Relaxed crystal structures

YPdAg2 (I4/mmm), relaxed in r2SCAN:
{"group": "I4/mmm", "cell": {"a": 4.055, "c": 9.185}, "sites": [["Y", "2a", 0, 0, 0], ["Pd", "2b", 0, 0, 0.5], ["Ag", "4d", 0, 0.5, 0.25]]}

NdPd2Ag3 (Imm2), relaxed in r2SCAN:
{"group": "Imm2", "cell": {"a": 5.381, "b": 5.532, "c": 7.623}, "sites": [["Nd", "2a", 0, 0, 0], ["Pd", "4d", 0, 0.2496, 0.366], ["Ag", "2b", 0, 0.5, 0.7466], ["Ag", "4c", 0.2487, 0, 0.6147]]}

PdAg (R-3m), relaxed in r2SCAN:
{"group": "R-3m", "cell": {"a": 2.827, "c": 13.855}, "sites": [["Pd", "3a", 0, 0, 0], ["Ag", "3b", 0, 0, 0.5]]}

SrPd4Ag8 (I4/mmm), relaxed in r2SCAN:
{"group": "I4/mmm", "cell": {"a": 9.344, "c": 5.461}, "sites": [["Sr", "2a", 0, 0, 0], ["Pd", "8f", 0.25, 0.25, 0.25], ["Ag", "8i", 0.3495, 0, 0], ["Ag", "8j", 0.2773, 0.5, 0]]}

Pd3Ag4 (Immm), relaxed in r2SCAN:
{"group": "Immm", "cell": {"a": 2.852, "b": 3.982, "c": 19.943}, "sites": [["Pd", "2a", 0, 0, 0], ["Pd", "4i", 0, 0, 0.1424], ["Ag", "4i", 0, 0, 0.2867], ["Ag", "4i", 0, 0, 0.429]]}

PdAg2 (C2/m), relaxed in r2SCAN:
{"group": "C2/m", "cell": {"a": 12.438, "b": 2.845, "c": 5.715, "beta": 103.31}, "sites": [["Pd", "4i", 0.1687, 0, 0.0823], ["Ag", "4i", 0.1676, 0, 0.5872], ["Ag", "4i", 0.4984, 0, 0.7543]]}

Pd3Ag8 (C2/m), relaxed in r2SCAN:
{"group": "C2/m", "cell": {"a": 9.027, "b": 4.053, "c": 10.314, "beta": 105.3}, "sites": [["Pd", "2a", 0, 0, 0], ["Pd", "4i", 0.091, 0, 0.6352], ["Ag", "4i", 0.181, 0, 0.2731], ["Ag", "4i", 0.2729, 0, 0.9087], ["Ag", "4i", 0.3648, 0, 0.5447], ["Ag", "4i", 0.4538, 0, 0.1823]]}

PdAg4 (C2/m), relaxed in r2SCAN:
{"group": "C2/m", "cell": {"a": 7.71, "b": 4.701, "c": 5.149, "beta": 115.28}, "sites": [["Pd", "2a", 0, 0, 0], ["Ag", "4i", 0.1996, 0, 0.6002], ["Ag", "4i", 0.3988, 0, 0.1968]]}

YAg3 (I4/mmm), relaxed in r2SCAN:
{"group": "I4/mmm", "cell": {"a": 4.432, "c": 8.204}, "sites": [["Y", "2a", 0, 0, 0], ["Ag", "2b", 0, 0, 0.5], ["Ag", "4d", 0, 0.5, 0.25]]}
